Relaxed structures from a DFT study of these cases:
- the sublimation Al2(NiPr2)2H4(s) → Al2(NiPr2)2H4(g); molecular crystal, 2 formula units per primitive cell
- the sublimation 1/2 Al2(NiPr2)2H4(s) → AlC6H16N(g); molecular crystal, 2 formula units per primitive cell
- gaseous Al2(NiPr2)2H4 in the saturated vapor over solid Al2(NiPr2)2H4; molecular crystal, 2 formula units per primitive cell
- gaseous AlC6H16N in the saturated vapor over solid Al2(NiPr2)2H4; molecular crystal, 2 formula units per primitive cell
- gaseous AlC6H16N, the monomer of Al2(NiPr2)2H4; 2 formula units per primitive cell

They can include metastable forms, forms that only their symmetry keeps from distorting, and reference structures, such as a clean host or a free molecule. Many lattices were held, and may come from another functional.

The crystal (AlC6H16N), relaxed in rev-vdW-DF2 with the lattice free:
{"group": "C2/c", "cell": {"a": 14.324, "b": 15.335, "c": 8.618, "beta": 122.44}, "sites": [["Al", "8f", 0.2342, 0.3108, 0.1027], ["C", "8f", 0.0884, 0.158, 0.1675], ["C", "8f", 0.1194, 0.046, 0.9874], ["C", "8f", 0.1247, 0.4467, 0.7339], ["C", "8f", 0.131, 0.1425, 0.0404], ["C", "8f", 0.1508, 0.3368, 0.5446], ["C", "8f", 0.1549, 0.3518, 0.7241], ["H", "8f", 0.001, 0.1442, 0.4099], ["H", "8f", 0.0309, 0.0291, 0.9063], ["H", "8f", 0.037, 0.4568, 0.6263], ["H", "8f", 0.0649, 0.3465, 0.4284], ["H", "8f", 0.074, 0.1786, 0.9118], ["H", "8f", 0.0876, 0.3114, 0.714], ["H", "8f", 0.0999, 0.2261, 0.2149], ["H", "8f", 0.1117, 0.3424, 0.0379], ["H", "8f", 0.1285, 0.1149, 0.2883], ["H", "8f", 0.1349, 0.4622, 0.8669], ["H", "8f", 0.1536, 0.032, 0.902], ["H", "8f", 0.1594, 0.0027, 0.1078], ["H", "8f", 0.1618, 0.149, 0.7136], ["H", "8f", 0.1735, 0.4936, 0.7092], ["H", "8f", 0.1755, 0.2699, 0.5354], ["H", "8f", 0.2032, 0.3831, 0.5274], ["N", "8f", 0.2426, 0.1821, 0.1039]]}

A free molecule (2 Al, 12 C, 32 H and 2 N atoms), relaxed in rev-vdW-DF2:
48
pbc="F F F"
H -0.006 1.559 3.194
H 1.673 1.257 3.731
H 1.204 2.855 3.125
H 3.277 1.331 0.34
H 3.555 1.127 2.095
H 3.146 2.721 1.436
H 3.245 -1.353 0.517
H 3.083 -2.583 1.786
H 3.531 -0.927 2.23
H -0.038 -1.126 3.37
H 1.14 -2.448 3.474
H 1.648 -0.796 3.866
H 0.006 -1.559 -3.194
H -1.673 -1.257 -3.731
H -1.204 -2.855 -3.125
H -3.277 -1.331 -0.34
H -3.555 -1.127 -2.095
H -3.146 -2.721 -1.436
H -3.245 1.353 -0.517
H -3.083 2.583 -1.786
H -3.531 0.927 -2.23
H 0.038 1.126 -3.37
H -1.14 2.448 -3.474
H -1.648 0.796 -3.866
H 0.92 2.114 0.89
H 0.871 -2.001 1.161
H -0.92 -2.114 -0.89
H -0.871 2.001 -1.161
H -1.655 -1.277 1.515
H -1.621 1.504 1.332
H 1.655 1.277 -1.515
H 1.621 -1.504 -1.332
C 1.052 1.773 2.986
C 2.945 1.642 1.341
C 2.907 -1.522 1.549
C 1.014 -1.391 3.194
C -1.052 -1.773 -2.986
C -2.945 -1.642 -1.341
C -2.907 1.522 -1.549
C -1.014 1.391 -3.194
C 1.445 1.399 1.551
C 1.414 -1.217 1.723
C -1.445 -1.399 -1.551
C -1.414 1.217 -1.723
N 0.934 0.059 1.07
N -0.934 -0.059 -1.07
Al -1.045 0.072 0.908
Al 1.045 -0.072 -0.908

A free molecule (1 Al, 6 C, 16 H and 1 N atoms), relaxed in rev-vdW-DF2:
24
pbc="F F F"
H -2.703 2.291 -1.041
H -0.204 3.589 -0.849
H -1.884 0.174 1.938
H -0.714 -1.171 1.952
H -2.394 -1.466 1.457
H -0.553 -1.488 -1.847
H 0.14 -2.117 -0.326
H -1.551 -2.46 -0.734
H 1.53 0.542 -2.168
H 2.945 0.353 -1.099
H 1.775 -0.973 -1.263
H 1.009 0.567 2.143
H 2.62 0.298 1.428
H 1.387 -0.971 1.319
H -2.2 -0.145 -0.526
H 1.384 1.795 -0.005
N -0.378 0.764 -0.246
Al -1.141 2.307 -0.741
C -1.567 -0.739 1.411
C -0.764 -1.691 -0.787
C 1.874 0.12 -1.212
C 1.542 0.118 1.293
C -1.236 -0.426 -0.06
C 1.085 0.729 -0.038

A free molecule (1 Al, 6 C, 16 H and 1 N atoms), relaxed in rev-vdW-DF2:
24
pbc="F F F"
H -2.027 1.471 -2.448
H 0.736 1.864 -2.781
H -1.623 1.452 1.588
H -0.73 0.069 2.275
H -2.496 -0.018 2.105
H -1.393 -2.171 -0.78
H -0.588 -2.17 0.811
H -2.361 -2.136 0.72
H 1.175 1.871 1.219
H 2.747 1.047 1.009
H 2.009 1.92 -0.357
H 1.404 -1.753 -1.149
H 2.882 -1.095 -0.391
H 2.147 -0.259 -1.781
H -2.317 0.089 -0.361
H 0.888 -0.595 0.996
N -0.262 0.314 -0.506
Al -0.515 1.272 -1.997
C -1.575 0.353 1.627
C -1.441 -1.766 0.242
C 1.79 1.287 0.518
C 1.923 -0.826 -0.863
C -1.43 -0.231 0.215
C 1.057 0.01 0.087
